Relaxed structures: Pmc21 AlGaN2(100) [wurtzite (11-20)] on F-43m GaAs(110)

3 cells of AlGaN2(100) on 4 of GaAs(110), with [010] along [001]; the film is strained by +4.7% and +4.0% in the plane and −2.0% along its normal. The learned potential PET-MAD placed the film on the substrate, for up to three pairs of terminations. DFT then relaxed up to 6 Å on each side of the interface, with the rest of the substrate held and the rest of the film rigid, and the same atoms of each slab alone.

The interface (36 Al, 48 As, 84 Ga and 72 N atoms), relaxed in r2SCAN+rVV10:
240
Lattice="0 5.6497 0 -15.9798 0 0 0 0 56" pbc="T T F"
As -11.993 1.229 7.577
As -7.998 1.229 7.577
As -4.003 1.229 7.577
As -0.008 1.229 7.577
Ga -13.99 2.421 8.246
Ga -9.995 2.421 8.246
Ga -6 2.421 8.246
Ga -2.005 2.421 8.246
Ga -11.986 0.015 9.731
Ga -7.991 0.015 9.731
Ga -3.996 0.015 9.731
Ga -0.001 0.015 9.731
As -13.985 4.246 9.831
As -9.99 4.246 9.831
As -5.995 4.246 9.831
As -2 4.246 9.831
As -11.986 1.387 11.796
As -7.991 1.387 11.796
As -3.996 1.387 11.796
As -0.001 1.387 11.796
Ga -13.982 2.811 11.828
Ga -9.988 2.811 11.828
Ga -5.992 2.811 11.828
Ga -1.998 2.811 11.828
Ga -11.985 0 13.81
Ga -7.99 0 13.81
Ga -3.995 0 13.81
Ga 0 0 13.81
As -13.982 4.237 13.81
As -9.987 4.237 13.81
As -5.992 4.237 13.81
As -1.998 4.237 13.81
As -11.985 1.412 15.807
As -7.99 1.412 15.807
As -3.995 1.412 15.807
As 0 1.412 15.807
Ga -13.982 2.825 15.807
Ga -9.987 2.825 15.807
Ga -5.992 2.825 15.807
Ga -1.998 2.825 15.807
Ga -11.985 0 17.805
Ga -7.99 0 17.805
Ga -3.995 0 17.805
Ga 0 0 17.805
As -13.982 4.237 17.805
As -9.987 4.237 17.805
As -5.992 4.237 17.805
As -1.998 4.237 17.805
As -11.985 1.412 19.802
As -7.99 1.412 19.802
As -3.995 1.412 19.802
As 0 1.412 19.802
Ga -13.982 2.825 19.802
Ga -9.987 2.825 19.802
Ga -5.992 2.825 19.802
Ga -1.998 2.825 19.802
Ga -11.985 0 21.8
Ga -7.99 0 21.8
Ga -3.995 0 21.8
Ga 0 0 21.8
As -13.982 4.237 21.8
As -9.987 4.237 21.8
As -5.992 4.237 21.8
As -1.998 4.237 21.8
As -11.985 1.412 23.797
As -7.99 1.412 23.797
As -3.995 1.412 23.797
As 0 1.412 23.797
Ga -13.982 2.825 23.797
Ga -9.987 2.825 23.797
Ga -5.992 2.825 23.797
Ga -1.998 2.825 23.797
As -5.995 4.271 25.73
As -2.004 4.273 25.716
Ga -11.983 0.022 25.835
Ga -3.985 0.021 25.767
As -10.013 4.229 25.835
Ga -15.968 5.639 25.806
Ga -8.022 5.636 25.802
As -13.963 4.227 25.86
Ga -5.967 2.744 27.598
Ga -1.971 2.828 27.639
As -3.959 1.371 27.747
As -8.033 1.45 27.795
As -0.051 1.394 27.791
Ga -14.049 2.748 27.842
As -11.975 1.408 27.912
Ga -9.988 2.907 27.903
As -5.954 4.15 29.519
As -1.832 4.224 29.579
Ga -3.931 5.481 29.722
Ga -7.523 0.204 29.819
Ga -12.124 0.078 30.008
As -9.829 4.408 29.991
Ga -0.398 0.477 30.094
As -13.726 3.763 30.114
Ga -14.508 1.125 31.538
N -7.194 1.184 31.534
N -12.452 1.063 31.639
Ga -3.612 1.188 31.603
N -1.547 1.254 31.629
Ga -11.936 2.933 31.607
Ga -6.191 2.966 31.599
Ga -1.073 3.121 31.575
N -14.926 3.169 31.584
N -9.914 3.155 31.552
Ga -9.066 1.41 31.788
N -4.354 2.872 31.899
N -7.139 4.058 33.032
Al -11.769 0.187 33.15
N -9.81 0.232 33.096
Al -6.364 0.192 33.051
Al -1.036 0.263 33.146
Al -9.062 4.094 33.092
N -1.733 4.117 33.137
N -4.445 0.117 33.17
N -15.068 0.194 33.193
N -12.436 4.044 33.15
Al -3.709 3.999 33.158
Al -14.384 4.069 33.168
N -7.027 1.168 34.61
Ga -3.755 1.198 34.649
N -9.685 3.109 34.62
Ga -6.36 3.081 34.625
Ga -14.38 1.214 34.687
N -12.346 1.172 34.673
Ga -9.024 1.216 34.692
N -1.706 1.195 34.675
N -15.015 3.094 34.672
Ga -11.716 3.056 34.679
N -4.363 3.089 34.745
Ga -1.076 3.08 34.665
N -15.082 0.196 36.219
Al -11.719 0.239 36.21
N -9.757 0.195 36.189
Al -6.376 0.242 36.184
N -4.436 0.196 36.224
Al -1.071 0.25 36.202
Al -14.389 4.042 36.207
Al -9.039 4.036 36.192
Al -3.726 4.048 36.223
N -12.417 4.084 36.202
N -7.101 4.083 36.177
N -1.764 4.096 36.212
Ga -14.379 1.202 37.744
N -12.347 1.183 37.741
Ga -9.052 1.202 37.744
N -7.021 1.183 37.741
Ga -3.726 1.202 37.744
N -1.694 1.183 37.741
N -15.013 3.103 37.742
Ga -11.716 3.085 37.742
N -9.686 3.103 37.742
Ga -6.389 3.085 37.742
N -4.36 3.103 37.742
Ga -1.062 3.085 37.742
N -15.074 0.192 39.284
Al -11.708 0.248 39.282
N -9.747 0.192 39.284
Al -6.381 0.248 39.282
N -4.421 0.192 39.284
Al -1.055 0.248 39.282
Al -14.372 4.039 39.282
Al -9.046 4.039 39.282
Al -3.719 4.039 39.282
N -12.412 4.095 39.282
N -7.085 4.095 39.282
N -1.758 4.095 39.282
Ga -14.379 1.202 40.823
N -12.347 1.183 40.821
Ga -9.052 1.202 40.823
N -7.021 1.183 40.821
Ga -3.726 1.202 40.823
N -1.694 1.183 40.821
N -15.013 3.103 40.821
Ga -11.716 3.085 40.822
N -9.686 3.103 40.821
Ga -6.389 3.085 40.822
N -4.36 3.103 40.821
Ga -1.062 3.085 40.822
N -15.074 0.192 42.363
Al -11.708 0.248 42.361
N -9.747 0.192 42.363
Al -6.381 0.248 42.361
N -4.421 0.192 42.363
Al -1.055 0.248 42.361
Al -14.372 4.039 42.361
Al -9.046 4.039 42.361
Al -3.719 4.039 42.361
N -12.412 4.095 42.361
N -7.085 4.095 42.361
N -1.758 4.095 42.361
Ga -14.372 1.202 43.899
N -12.343 1.193 43.897
Ga -9.045 1.202 43.899
N -7.016 1.193 43.897
Ga -3.718 1.202 43.899
N -1.689 1.193 43.897
N -15.008 3.095 43.898
Ga -11.709 3.087 43.899
N -9.682 3.095 43.898
Ga -6.382 3.087 43.899
N -4.355 3.095 43.898
Ga -1.056 3.087 43.899
N -15.07 0.203 45.438
Al -11.705 0.249 45.412
N -9.744 0.203 45.438
Al -6.378 0.249 45.412
N -4.417 0.203 45.438
Al -1.052 0.249 45.412
Al -14.368 4.04 45.411
Al -9.041 4.04 45.411
Al -3.715 4.04 45.411
N -12.408 4.086 45.438
N -7.081 4.086 45.438
N -1.754 4.086 45.438
Ga -14.383 1.22 47.039
N -12.354 1.201 46.995
Ga -9.057 1.22 47.039
N -7.027 1.201 46.995
Ga -3.73 1.22 47.039
N -1.701 1.201 46.995
N -15.017 3.089 46.994
Ga -11.718 3.071 47.041
N -9.69 3.089 46.994
Ga -6.391 3.071 47.041
N -4.364 3.089 46.994
Ga -1.065 3.071 47.041
Al -11.597 0.044 48.261
Al -6.271 0.044 48.261
Al -0.944 0.044 48.261
Al -14.261 4.247 48.261
Al -8.935 4.247 48.261
Al -3.608 4.247 48.261
N -12.481 4.134 48.45
N -7.155 4.134 48.45
N -1.828 4.134 48.45
N -15.144 0.158 48.453
N -9.817 0.158 48.453
N -4.491 0.158 48.453

The strained slab of Pmc21 AlGaN2(100) [wurtzite (11-20)] alone (36 Al, 36 Ga and 72 N atoms), relaxed in r2SCAN+rVV10:
144
Lattice="0 5.6497 0 -15.9798 0 0 0 0 30.24" pbc="T T F"
N -12.441 1.234 6.727
N -7.114 1.234 6.727
N -1.788 1.234 6.727
N -15.104 3.051 6.727
N -9.777 3.051 6.727
N -4.451 3.051 6.727
Ga -14.271 1.399 6.883
Ga -8.944 1.399 6.883
Ga -3.618 1.4 6.883
Ga -11.608 2.886 6.883
Ga -6.281 2.886 6.882
Ga -0.955 2.886 6.883
Al -11.74 0.231 8.131
Al -6.414 0.231 8.13
Al -1.087 0.231 8.131
Al -14.404 4.054 8.131
Al -9.077 4.054 8.131
Al -3.751 4.054 8.131
N -15.113 0.189 8.153
N -9.787 0.189 8.153
N -4.46 0.189 8.153
N -12.45 4.096 8.152
N -7.123 4.096 8.152
N -1.797 4.096 8.152
Ga -14.388 1.207 9.739
N -12.357 1.177 9.73
Ga -9.061 1.207 9.739
N -7.03 1.177 9.729
Ga -3.735 1.207 9.739
N -1.704 1.177 9.73
N -15.02 3.107 9.73
Ga -11.725 3.078 9.738
N -9.693 3.108 9.73
Ga -6.398 3.078 9.738
N -4.367 3.108 9.73
Ga -1.072 3.078 9.738
N -15.095 0.193 11.262
Al -11.726 0.246 11.258
N -9.769 0.194 11.262
Al -6.399 0.246 11.258
N -4.442 0.194 11.262
Al -1.072 0.246 11.258
Al -14.389 4.039 11.258
Al -9.062 4.039 11.258
Al -3.736 4.039 11.258
N -12.432 4.091 11.261
N -7.106 4.091 11.261
N -1.779 4.092 11.261
Ga -14.388 1.201 12.803
N -12.357 1.183 12.8
Ga -9.062 1.201 12.803
N -7.03 1.183 12.8
Ga -3.735 1.201 12.803
N -1.704 1.183 12.8
N -15.022 3.103 12.801
Ga -11.725 3.084 12.801
N -9.696 3.103 12.801
Ga -6.398 3.084 12.801
N -4.369 3.103 12.801
Ga -1.072 3.084 12.801
N -15.083 0.191 14.342
Al -11.717 0.247 14.34
N -9.757 0.191 14.342
Al -6.391 0.247 14.34
N -4.43 0.191 14.342
Al -1.064 0.247 14.34
Al -14.382 4.038 14.34
Al -9.055 4.038 14.34
Al -3.729 4.038 14.34
N -12.421 4.094 14.34
N -7.095 4.094 14.34
N -1.768 4.094 14.34
Ga -14.388 1.201 15.882
N -12.357 1.183 15.88
Ga -9.062 1.201 15.882
N -7.03 1.183 15.88
Ga -3.735 1.201 15.882
N -1.704 1.183 15.88
N -15.022 3.103 15.88
Ga -11.725 3.084 15.88
N -9.696 3.103 15.88
Ga -6.398 3.084 15.88
N -4.369 3.103 15.88
Ga -1.072 3.084 15.88
N -15.083 0.191 17.422
Al -11.717 0.247 17.42
N -9.757 0.191 17.422
Al -6.391 0.247 17.42
N -4.43 0.191 17.422
Al -1.064 0.247 17.42
Al -14.382 4.038 17.42
Al -9.055 4.038 17.42
Al -3.729 4.038 17.42
N -12.421 4.094 17.42
N -7.095 4.094 17.42
N -1.768 4.094 17.42
Ga -14.381 1.201 18.958
N -12.352 1.192 18.956
Ga -9.055 1.201 18.958
N -7.026 1.192 18.956
Ga -3.728 1.201 18.958
N -1.699 1.192 18.956
N -15.018 3.094 18.957
Ga -11.719 3.086 18.958
N -9.691 3.094 18.957
Ga -6.392 3.086 18.958
N -4.365 3.094 18.957
Ga -1.065 3.086 18.958
N -15.08 0.202 20.497
Al -11.714 0.248 20.471
N -9.753 0.202 20.497
Al -6.388 0.248 20.471
N -4.427 0.202 20.497
Al -1.061 0.248 20.471
Al -14.378 4.039 20.47
Al -9.051 4.039 20.47
Al -3.724 4.039 20.47
N -12.417 4.085 20.497
N -7.09 4.085 20.497
N -1.764 4.085 20.497
Ga -14.393 1.219 22.098
N -12.364 1.2 22.053
Ga -9.066 1.219 22.098
N -7.037 1.2 22.053
Ga -3.74 1.219 22.098
N -1.71 1.2 22.053
N -15.026 3.088 22.053
Ga -11.727 3.07 22.099
N -9.7 3.088 22.053
Ga -6.401 3.07 22.099
N -4.373 3.088 22.053
Ga -1.074 3.07 22.099
Al -11.607 0.043 23.32
Al -6.28 0.043 23.32
Al -0.954 0.043 23.32
Al -14.271 4.246 23.32
Al -8.944 4.246 23.32
Al -3.618 4.246 23.32
N -15.153 0.157 23.512
N -9.827 0.157 23.512
N -4.5 0.157 23.512
N -12.491 4.133 23.509
N -7.164 4.133 23.509
N -1.838 4.133 23.509

The interface (36 Al, 48 As, 84 Ga and 72 N atoms), relaxed in r2SCAN+rVV10:
240
Lattice="0 5.6497 0 -15.9798 0 0 0 0 56" pbc="T T F"
As -11.993 1.229 7.577
As -7.998 1.229 7.577
As -4.003 1.229 7.577
As -0.008 1.229 7.577
Ga -13.99 2.421 8.246
Ga -9.995 2.421 8.246
Ga -6 2.421 8.246
Ga -2.005 2.421 8.246
Ga -11.986 0.015 9.73
Ga -7.991 0.015 9.73
Ga -3.996 0.015 9.73
Ga -0.001 0.015 9.73
As -13.985 4.246 9.83
As -9.99 4.246 9.83
As -5.995 4.246 9.83
As -2 4.246 9.83
As -11.986 1.387 11.796
As -7.991 1.387 11.796
As -3.996 1.387 11.796
As -0.001 1.387 11.796
Ga -13.982 2.811 11.828
Ga -9.988 2.811 11.828
Ga -5.992 2.811 11.828
Ga -1.998 2.811 11.828
Ga -11.985 0 13.809
Ga -7.99 0 13.809
Ga -3.995 0 13.809
Ga 0 0 13.809
As -13.982 4.237 13.809
As -9.987 4.237 13.809
As -5.992 4.237 13.809
As -1.998 4.237 13.809
As -11.985 1.412 15.807
As -7.99 1.412 15.807
As -3.995 1.412 15.807
As 0 1.412 15.807
Ga -13.982 2.825 15.807
Ga -9.987 2.825 15.807
Ga -5.992 2.825 15.807
Ga -1.998 2.825 15.807
Ga -11.985 0 17.804
Ga -7.99 0 17.804
Ga -3.995 0 17.804
Ga 0 0 17.804
As -13.982 4.237 17.804
As -9.987 4.237 17.804
As -5.992 4.237 17.804
As -1.998 4.237 17.804
As -11.985 1.412 19.802
As -7.99 1.412 19.802
As -3.995 1.412 19.802
As 0 1.412 19.802
Ga -13.982 2.825 19.802
Ga -9.987 2.825 19.802
Ga -5.992 2.825 19.802
Ga -1.998 2.825 19.802
Ga -11.985 0 21.799
Ga -7.99 0 21.799
Ga -3.995 0 21.799
Ga 0 0 21.799
As -13.982 4.237 21.799
As -9.987 4.237 21.799
As -5.992 4.237 21.799
As -1.998 4.237 21.799
As -11.985 1.412 23.797
As -7.99 1.412 23.797
As -3.995 1.412 23.797
As 0 1.412 23.797
Ga -13.982 2.825 23.797
Ga -9.987 2.825 23.797
Ga -5.992 2.825 23.797
Ga -1.998 2.825 23.797
As -9.997 4.246 25.736
Ga -7.974 5.604 25.734
As -14.014 4.243 25.829
As -5.972 4.217 25.762
As -1.985 4.27 25.814
Ga -12.019 5.645 25.823
Ga -3.979 5.635 25.791
Ga -0.004 0.077 25.862
Ga -9.922 2.685 27.58
As -7.95 1.245 27.733
Ga -5.983 2.695 27.654
As -12.008 1.442 27.826
As -3.963 1.362 27.829
As -0.087 1.59 27.869
Ga -13.981 2.985 27.944
Ga -2.112 2.962 27.87
As -9.858 3.94 29.59
As -5.944 3.887 29.708
Ga -11.263 0.134 29.757
Ga -7.921 5.392 29.767
Ga -4.5 0.108 29.884
Ga -15.893 0.191 29.852
As -13.996 4.461 29.918
As -2.245 4.361 30.031
N -10.74 0.951 31.532
N -5.172 1.033 31.539
N -0.027 1.206 31.548
N -2.675 2.977 31.469
Al -4.669 2.852 31.584
Al -7.205 0.989 31.688
Al -1.876 1.238 31.721
Al -9.814 2.671 31.684
Al -15.036 2.88 31.661
Al -12.54 0.978 31.947
N -8.008 2.593 31.885
N -13.304 2.54 31.96
Ga -4.575 0.035 33.116
Ga -15.217 0.065 33.102
N -2.534 0.146 33.102
N -10.527 3.725 33.134
Ga -7.26 3.745 33.15
N -15.88 3.842 33.099
N -5.183 3.797 33.131
Ga -1.885 3.908 33.12
Ga -9.851 5.588 33.068
Ga -12.515 3.708 33.2
N -7.839 5.615 33.202
N -13.227 5.555 33.262
N -10.589 0.998 34.63
N -2.593 2.842 34.629
Al -12.555 0.961 34.75
Al -7.24 0.975 34.701
N -5.259 1.047 34.657
Al -1.886 1.036 34.693
N -15.919 1.066 34.652
Al -9.86 2.812 34.685
Al -15.19 2.868 34.675
Al -4.567 2.861 34.669
N -13.256 2.761 34.783
N -7.917 2.771 34.765
Ga -15.205 0.044 36.218
Ga -9.874 0.023 36.21
N -7.848 0.037 36.246
Ga -4.565 0.043 36.215
N -2.525 0.07 36.205
N -15.853 3.801 36.212
N -10.513 3.778 36.219
Ga -7.218 3.801 36.24
N -5.173 3.795 36.22
Ga -1.89 3.818 36.221
N -13.188 0.028 36.262
Ga -12.531 3.796 36.252
N -15.911 1.048 37.764
Al -12.545 0.992 37.764
N -10.584 1.048 37.764
Al -7.218 0.992 37.764
N -5.258 1.048 37.764
Al -1.892 0.992 37.764
N -13.246 2.795 37.766
N -7.92 2.795 37.766
N -2.593 2.795 37.766
Al -15.207 2.851 37.764
Al -9.88 2.851 37.764
Al -4.554 2.851 37.764
Ga -15.215 0.038 39.304
Ga -9.888 0.038 39.304
Ga -4.561 0.038 39.304
N -13.185 0.057 39.304
N -7.859 0.057 39.304
N -2.532 0.057 39.304
N -15.846 3.786 39.303
Ga -12.551 3.805 39.306
N -10.52 3.786 39.303
Ga -7.225 3.805 39.306
N -5.193 3.786 39.303
Ga -1.898 3.805 39.306
N -15.911 1.048 40.844
Al -12.545 0.992 40.844
N -10.584 1.048 40.844
Al -7.218 0.992 40.844
N -5.258 1.048 40.844
Al -1.892 0.992 40.844
N -13.246 2.795 40.846
N -7.92 2.795 40.846
N -2.593 2.795 40.846
Al -15.207 2.851 40.844
Al -9.88 2.851 40.844
Al -4.554 2.851 40.844
Ga -15.215 0.038 42.384
Ga -9.888 0.038 42.384
Ga -4.561 0.038 42.384
N -13.185 0.057 42.383
N -7.859 0.057 42.383
N -2.532 0.057 42.383
N -15.846 3.786 42.383
Ga -12.551 3.805 42.385
N -10.52 3.786 42.383
Ga -7.225 3.805 42.385
N -5.193 3.786 42.383
Ga -1.898 3.805 42.385
N -15.921 1.045 43.923
Al -12.549 0.994 43.92
N -10.595 1.045 43.923
Al -7.222 0.994 43.92
N -5.268 1.045 43.923
Al -1.896 0.994 43.92
Al -15.213 2.849 43.92
N -13.258 2.797 43.924
Al -9.886 2.849 43.92
N -7.932 2.797 43.924
Al -4.56 2.849 43.92
N -2.605 2.797 43.924
Ga -15.217 0.03 45.435
Ga -9.89 0.03 45.435
Ga -4.564 0.03 45.435
Ga -12.554 3.812 45.435
Ga -7.228 3.812 45.435
Ga -1.901 3.812 45.435
N -13.183 0.066 45.458
N -7.857 0.066 45.458
N -2.53 0.066 45.458
N -15.847 3.777 45.457
N -10.521 3.777 45.457
N -5.194 3.777 45.457
N -15.936 1.045 47.03
Al -12.563 1.014 47.046
N -10.609 1.045 47.03
Al -7.236 1.014 47.046
N -5.282 1.045 47.03
Al -1.91 1.014 47.046
Al -15.226 2.829 47.046
N -13.272 2.798 47.031
Al -9.9 2.829 47.046
N -7.946 2.798 47.031
Al -4.573 2.829 47.046
N -2.619 2.798 47.031
Ga -12.431 4.008 48.293
Ga -7.104 4.008 48.293
Ga -1.778 4.008 48.293
Ga -15.093 5.483 48.292
Ga -9.767 5.483 48.292
Ga -4.44 5.483 48.292
N -13.265 0.012 48.456
N -7.939 0.012 48.456
N -2.612 0.012 48.456
N -15.928 3.831 48.454
N -10.602 3.831 48.454
N -5.275 3.831 48.454

The strained slab of Pmc21 AlGaN2(100) [wurtzite (11-20)] alone (36 Al, 36 Ga and 72 N atoms), relaxed in r2SCAN+rVV10:
144
Lattice="0 5.6497 0 -15.9798 0 0 0 0 30.24" pbc="T T F"
N -10.662 1.059 6.719
N -5.335 1.059 6.719
N -0.009 1.059 6.719
N -13.325 2.736 6.719
N -7.999 2.736 6.719
N -2.672 2.736 6.719
Al -12.444 1.173 6.907
Al -7.117 1.173 6.907
Al -1.79 1.173 6.907
Al -15.107 2.622 6.907
Al -9.78 2.622 6.907
Al -4.454 2.622 6.907
Ga -12.566 3.796 8.138
Ga -7.24 3.796 8.138
Ga -1.913 3.796 8.138
Ga -15.23 5.649 8.138
Ga -9.903 5.649 8.138
Ga -4.576 5.649 8.138
N -13.2 0.019 8.183
N -7.873 0.019 8.183
N -2.546 0.019 8.183
N -15.863 3.776 8.183
N -10.536 3.776 8.183
N -5.21 3.776 8.183
N -15.921 1.015 9.743
N -10.594 1.015 9.743
N -5.268 1.015 9.743
N -13.257 2.78 9.743
N -7.931 2.78 9.744
N -2.604 2.78 9.743
Al -12.556 0.968 9.763
Al -7.23 0.968 9.763
Al -1.903 0.968 9.763
Al -15.219 2.826 9.763
Al -9.893 2.826 9.763
Al -4.566 2.826 9.763
Ga -15.22 0.016 11.277
N -13.192 0.022 11.284
Ga -9.893 0.016 11.277
N -7.866 0.022 11.284
Ga -4.566 0.016 11.277
N -2.539 0.022 11.284
N -15.855 3.773 11.284
Ga -12.556 3.779 11.278
N -10.529 3.773 11.284
Ga -7.229 3.779 11.278
N -5.202 3.773 11.284
Ga -1.903 3.779 11.278
N -15.923 1.024 12.82
Al -12.557 0.968 12.82
N -10.597 1.024 12.82
Al -7.231 0.968 12.82
N -5.27 1.024 12.82
Al -1.904 0.968 12.82
Al -15.22 2.827 12.82
N -13.259 2.771 12.822
Al -9.893 2.827 12.82
N -7.932 2.771 12.822
Al -4.567 2.827 12.82
N -2.606 2.771 12.822
Ga -15.227 0.014 14.36
N -13.198 0.032 14.36
Ga -9.901 0.014 14.36
N -7.871 0.032 14.36
Ga -4.574 0.014 14.36
N -2.545 0.032 14.36
N -15.859 3.762 14.359
Ga -12.564 3.781 14.362
N -10.533 3.762 14.359
Ga -7.237 3.781 14.362
N -5.206 3.762 14.359
Ga -1.911 3.781 14.362
N -15.923 1.024 15.899
Al -12.557 0.968 15.899
N -10.597 1.024 15.899
Al -7.231 0.968 15.899
N -5.27 1.024 15.899
Al -1.904 0.968 15.899
Al -15.22 2.827 15.899
N -13.259 2.771 15.902
Al -9.893 2.827 15.899
N -7.932 2.771 15.902
Al -4.567 2.827 15.899
N -2.606 2.771 15.902
Ga -15.227 0.014 17.439
N -13.198 0.032 17.439
Ga -9.901 0.014 17.439
N -7.871 0.032 17.439
Ga -4.574 0.014 17.439
N -2.545 0.032 17.439
N -15.859 3.762 17.439
Ga -12.564 3.781 17.441
N -10.533 3.762 17.439
Ga -7.237 3.781 17.441
N -5.206 3.762 17.439
Ga -1.911 3.781 17.441
N -15.934 1.021 18.979
Al -12.562 0.97 18.976
N -10.607 1.021 18.979
Al -7.235 0.97 18.976
N -5.281 1.021 18.979
Al -1.908 0.97 18.976
Al -15.226 2.825 18.976
N -13.271 2.773 18.979
Al -9.899 2.825 18.976
N -7.945 2.773 18.979
Al -4.572 2.825 18.976
N -2.618 2.773 18.979
Ga -15.229 0.006 20.491
N -13.196 0.042 20.514
Ga -9.903 0.006 20.491
N -7.869 0.042 20.514
Ga -4.576 0.006 20.491
N -2.543 0.042 20.514
N -15.86 3.753 20.513
Ga -12.567 3.788 20.491
N -10.533 3.753 20.513
Ga -7.24 3.788 20.491
N -5.207 3.753 20.513
Ga -1.914 3.788 20.491
N -15.948 1.021 22.086
Al -12.576 0.99 22.102
N -10.622 1.021 22.086
Al -7.249 0.99 22.102
N -5.295 1.021 22.086
Al -1.923 0.99 22.102
Al -15.239 2.805 22.102
N -13.285 2.774 22.087
Al -9.912 2.805 22.102
N -7.958 2.774 22.087
Al -4.586 2.805 22.102
N -2.632 2.774 22.087
Ga -12.443 3.984 23.349
Ga -7.117 3.984 23.349
Ga -1.79 3.984 23.349
Ga -15.106 5.459 23.348
Ga -9.78 5.459 23.348
Ga -4.453 5.459 23.348
N -15.941 3.807 23.51
N -10.614 3.807 23.51
N -5.288 3.807 23.51
N -13.278 5.637 23.512
N -7.951 5.637 23.512
N -2.625 5.637 23.512
